Relaxed crystal structures

SrCO3·H2O (Cmcm), relaxed in r2SCAN+rVV10:
{"group": "Cmcm", "cell": {"a": 3.979, "b": 17.325, "c": 5.428}, "sites": [["Sr", "4c", 0, 0.3215, 0.25], ["C", "4c", 0, 0.143, 0.25], ["O", "4c", 0, 0.0713, 0.25], ["O", "8f", 0, 0.1837, 0.0452], ["O", "4c", 0, 0.4615, 0.25], ["H", "8g", 0.1915, 0.4967, 0.25]]}

CaCO3·H2O (Cmcm), relaxed in r2SCAN+rVV10:
{"group": "Cmcm", "cell": {"a": 3.751, "b": 16.803, "c": 5.227}, "sites": [["Ca", "4c", 0, 0.1849, 0.25], ["H", "8g", 0.2017, 0.0137, 0.25], ["C", "4c", 0, 0.3592, 0.25], ["O", "4c", 0, 0.0502, 0.25], ["O", "4c", 0, 0.4326, 0.25], ["O", "8f", 0, 0.3164, 0.0381]]}

BaCO3·H2O (Ama2), relaxed in r2SCAN+rVV10:
{"group": "Ama2", "cell": {"a": 5.478, "b": 16.65, "c": 4.3}, "sites": [["Ba", "4b", 0.25, 0.1586, 0], ["H", "4b", 0.25, 0.9878, 0.4906], ["H", "4b", 0.25, 0.9742, 0.1397], ["C", "4b", 0.25, 0.3463, 0.1009], ["O", "4b", 0.25, 0.0169, 0.2945], ["O", "4b", 0.25, 0.4029, 0.3051], ["O", "8c", 0.0471, 0.3164, 0.0017]]}

LiHCO3 (P-1), relaxed in r2SCAN+rVV10:
{"group": "P-1", "cell": {"a": 3.222, "b": 5.346, "c": 7.284, "alpha": 107.41, "beta": 102.57, "gamma": 98.39}, "sites": [["Li", "2i", 0.3181, 0.8129, 0.1362], ["O", "2i", 0.2799, 0.2569, 0.0254], ["C", "2i", 0.3737, 0.3576, 0.2128], ["O", "2i", 0.357, 0.5939, 0.3081], ["O", "2i", 0.4964, 0.1962, 0.3141], ["H", "2i", 0.5545, 0.2893, 0.4644]]}

CdCO3·H2O (C2/c), relaxed in r2SCAN+rVV10:
{"group": "C2/c", "cell": {"a": 3.659, "b": 16.638, "c": 5.17, "beta": 92.21}, "sites": [["Cd", "4e", 0, 0.1868, 0.25], ["H", "8f", 0.1973, 0.0185, 0.3085], ["C", "4e", 0, 0.3596, 0.25], ["O", "4e", 0, 0.0541, 0.25], ["O", "4e", 0, 0.4336, 0.25], ["O", "8f", 0.008, 0.3158, 0.037]]}

Th(CO3)(OH)2 (P21), relaxed in r2SCAN+rVV10:
{"group": "P2_1", "cell": {"a": 5.963, "b": 4.128, "c": 7.33, "beta": 108.05}, "sites": [["Th", "2a", 0.8038, 0.25, 0.1398], ["O", "2a", 0.0578, 0.7498, 0.1383], ["H", "2a", 0.1702, 0.7329, 0.2673], ["O", "2a", 0.3873, 0.2497, 0.0692], ["H", "2a", 0.3549, 0.2401, 0.1927], ["O", "2a", 0.6727, 0.7721, 0.2967], ["O", "2a", 0.8165, 0.3434, 0.4661], ["C", "2a", 0.7492, 0.6384, 0.4647], ["O", "2a", 0.7646, 0.7813, 0.6212]]}

Ce(CO3)(OH)2 (P21), relaxed in r2SCAN+rVV10:
{"group": "P2_1", "cell": {"a": 6.222, "b": 3.784, "c": 7.251, "beta": 98.48}, "sites": [["Ce", "2a", 0.7638, 0.25, 0.1156], ["O", "2a", 0.0344, 0.7485, 0.1458], ["H", "2a", 0.1144, 0.7318, 0.2724], ["O", "2a", 0.3731, 0.2438, 0.0705], ["H", "2a", 0.3366, 0.2299, 0.2003], ["O", "2a", 0.6369, 0.7645, 0.281], ["O", "2a", 0.8398, 0.3598, 0.4319], ["C", "2a", 0.7222, 0.6378, 0.4453], ["O", "2a", 0.6908, 0.7756, 0.5929]]}

PaO(CO3)(OH) (P21), relaxed in r2SCAN+rVV10:
{"group": "P2_1", "cell": {"a": 6.097, "b": 3.699, "c": 7.275, "beta": 94.97}, "sites": [["Pa", "2a", 0.7819, 0.25, 0.108], ["O", "2a", 0.0139, 0.7672, 0.1229], ["O", "2a", 0.3784, 0.2444, 0.0771], ["H", "2a", 0.3374, 0.2279, 0.2085], ["O", "2a", 0.6361, 0.7643, 0.2746], ["O", "2a", 0.8458, 0.3535, 0.4105], ["C", "2a", 0.7217, 0.6313, 0.4371], ["O", "2a", 0.6825, 0.7617, 0.5841]]}

Zr(CO3)(OH)2 (P21), relaxed in r2SCAN+rVV10:
{"group": "P2_1", "cell": {"a": 6.097, "b": 3.419, "c": 7.231, "beta": 94.01}, "sites": [["Zr", "2a", 0.7534, 0.25, 0.1025], ["O", "2a", 0.0211, 0.7675, 0.1312], ["H", "2a", 0.0911, 0.7613, 0.2568], ["O", "2a", 0.3715, 0.2421, 0.074], ["H", "2a", 0.3329, 0.2271, 0.2052], ["O", "2a", 0.6284, 0.739, 0.2651], ["O", "2a", 0.8606, 0.3197, 0.3872], ["C", "2a", 0.7265, 0.5976, 0.4244], ["O", "2a", 0.6878, 0.7155, 0.5776]]}

Zr(CO3)(OH)2 (P21), relaxed in r2SCAN:
{"group": "P2_1", "cell": {"a": 6.147, "b": 3.433, "c": 7.265, "beta": 93.78}, "sites": [["Zr", "2a", 0.7532, 0.25, 0.1015], ["O", "2a", 0.0202, 0.7703, 0.1297], ["H", "2a", 0.0881, 0.7658, 0.2547], ["O", "2a", 0.3718, 0.2417, 0.0743], ["H", "2a", 0.3338, 0.2275, 0.2045], ["O", "2a", 0.6301, 0.7368, 0.264], ["O", "2a", 0.8603, 0.3181, 0.3836], ["C", "2a", 0.7273, 0.5948, 0.4223], ["O", "2a", 0.6892, 0.709, 0.5752]]}

LiHCO3 (P21/c), relaxed in r2SCAN+rVV10:
{"group": "P2_1/c", "cell": {"a": 3.09, "b": 8.76, "c": 7.59, "beta": 108.86}, "sites": [["Li", "4e", 0.3935, 0.0035, 0.6918], ["C", "4e", 0.2077, 0.2266, 0.9366], ["O", "4e", 0.1833, 0.3706, 0.9387], ["O", "4e", 0.9837, 0.1439, 0.8005], ["O", "4e", 0.4916, 0.1563, 0.0834], ["H", "4e", 0.6876, 0.2387, 0.1676]]}

LiHCO3 (P21), relaxed in r2SCAN+rVV10:
{"group": "P2_1", "cell": {"a": 5.091, "b": 3.184, "c": 6.812, "beta": 102.14}, "sites": [["Li", "2a", 0.8414, 0.2, 0.1255], ["O", "2a", 0.2451, 0.1867, 0.0461], ["C", "2a", 0.3545, 0.2535, 0.2275], ["O", "2a", 0.595, 0.1831, 0.3081], ["O", "2a", 0.186, 0.4145, 0.3358], ["H", "2a", 0.2825, 0.5017, 0.4739]]}
